Relaxed surfaces of Lu2CN (P4/mmm)

Miller indices refer to the conventional cell with roughly a = 3.4 Å, c = 4.8 Å. A slab's termination, or an adsorbate's site, needn't be the most stable one. Unless it was free, the lattice is the bulk crystal's, which may come from another functional.

A (210) slab (14 C, 28 Lu and 14 N atoms), relaxed in r2SCAN:
56
Lattice="4.7935 0 0 0 15.1936 0 0 0 25.8755" pbc="T T F"
Lu 2.397 2.952 7.707
Lu 0 7.903 7.765
N 0 2.718 8.102
N 0 9.883 8.372
Lu 2.397 10.118 8.442
C 2.397 4.736 9.034
Lu 0 4.656 9.186
C 2.397 12.129 9.258
Lu 0 12.202 9.341
C 2.397 1.736 9.524
N 0 6.992 9.654
Lu 2.397 6.884 9.905
Lu 2.397 14.297 9.935
N 0 14.408 9.962
Lu 0 1.537 10.101
C 2.397 9.158 10.595
C 2.397 1.408 10.745
Lu 0 9.164 10.719
N 0 3.772 11.236
Lu 2.397 3.844 11.331
N 0 11.39 11.486
Lu 2.397 11.427 11.512
C 2.397 6.101 12.072
Lu 0 6.064 12.211
C 2.397 13.697 12.254
Lu 0 13.797 12.298
N 0 0.76 12.938
Lu 2.397 0.76 12.938
N 0 8.356 12.938
Lu 2.397 8.356 12.938
Lu 0 2.916 13.578
C 2.397 3.016 13.621
Lu 0 10.649 13.664
C 2.397 10.612 13.804
N 0 5.323 14.389
Lu 2.397 5.285 14.363
Lu 2.397 12.869 14.544
N 0 12.941 14.64
C 2.397 0.111 15.131
Lu 0 7.549 15.157
C 2.397 7.555 15.28
Lu 0 15.176 15.774
N 0 2.305 15.913
Lu 2.397 2.416 15.941
Lu 2.397 9.829 15.971
N 0 9.721 16.221
C 2.397 14.977 16.352
Lu 0 4.511 16.535
C 2.397 4.584 16.618
Lu 0 12.057 16.69
C 2.397 11.977 16.842
Lu 2.397 6.595 17.434
N 0 6.83 17.503
N 0 13.995 17.774
Lu 0 8.81 18.11
Lu 2.397 13.76 18.168

A (210) slab (7 C, 14 Lu and 7 N atoms), relaxed in r2SCAN with the first 12 atoms held:
28
Lattice="4.7935 0 0 0 7.5968 0 0 0 25.1158" pbc="T T F"
N 0 0.76 10.659
Lu 2.397 0.76 10.659
Lu 0 3.039 11.418
C 2.397 3.039 11.418
N 0 5.318 12.178
Lu 2.397 5.318 12.178
Lu 0 0 12.938
C 2.397 0 12.938
N 0 2.279 13.697
Lu 2.397 2.279 13.697
Lu 0 4.558 14.457
C 2.397 4.558 14.457
Lu 2.397 7.027 7.612
N 0 7.082 7.746
C 2.397 1.551 8.44
Lu 0 1.552 8.503
Lu 2.397 3.774 9.135
N 0 3.74 9.244
Lu 0 6.048 9.787
C 2.397 6.045 9.764
Lu 2.397 6.86 15.3
N 0 6.845 15.387
Lu 0 1.582 15.85
C 2.397 1.568 15.909
N 0 3.783 16.671
Lu 2.397 3.688 16.759
Lu 0 5.848 17.386
C 2.397 5.816 17.391

A (001) slab (3 C, 6 Lu and 3 N atoms), relaxed in r2SCAN with the first 4 atoms held:
12
Lattice="3.3974 0 0 0 3.3974 0 0 0 27.2238" pbc="T T F"
C 0 0 12.414
Lu 1.699 1.699 12.414
Lu 0 0 14.81
N 1.699 1.699 14.81
C 0 0 7.684
Lu 1.699 1.699 7.666
Lu 0 0 10.026
N 1.699 1.699 10.006
C 0 0 17.209
Lu 1.699 1.699 17.217
N 1.699 1.699 19.54
Lu 0 0 19.588

A (110) slab (7 C, 14 Lu and 7 N atoms), relaxed in r2SCAN:
28
Lattice="4.8046 0 0 0 4.7935 0 0 0 29.6539" pbc="T T F"
Lu 2.402 2.397 7.582
Lu 0 0 7.722
N 2.402 0 7.697
C 0 2.397 7.669
N 0 0 10
Lu 2.402 0 10.018
Lu 0 2.397 10.027
C 2.402 2.397 10.018
Lu 0 0 12.428
N 2.402 0 12.431
C 0 2.397 12.427
Lu 2.402 2.397 12.415
N 0 0 14.827
Lu 2.402 0 14.827
Lu 0 2.397 14.827
C 2.402 2.397 14.827
Lu 0 0 17.226
N 2.402 0 17.223
C 0 2.397 17.227
Lu 2.402 2.397 17.239
Lu 2.402 0 19.636
Lu 0 2.397 19.627
C 2.402 2.397 19.636
N 0 0 19.654
Lu 0 0 21.932
N 2.402 0 21.957
C 0 2.397 21.985
Lu 2.402 2.397 22.072
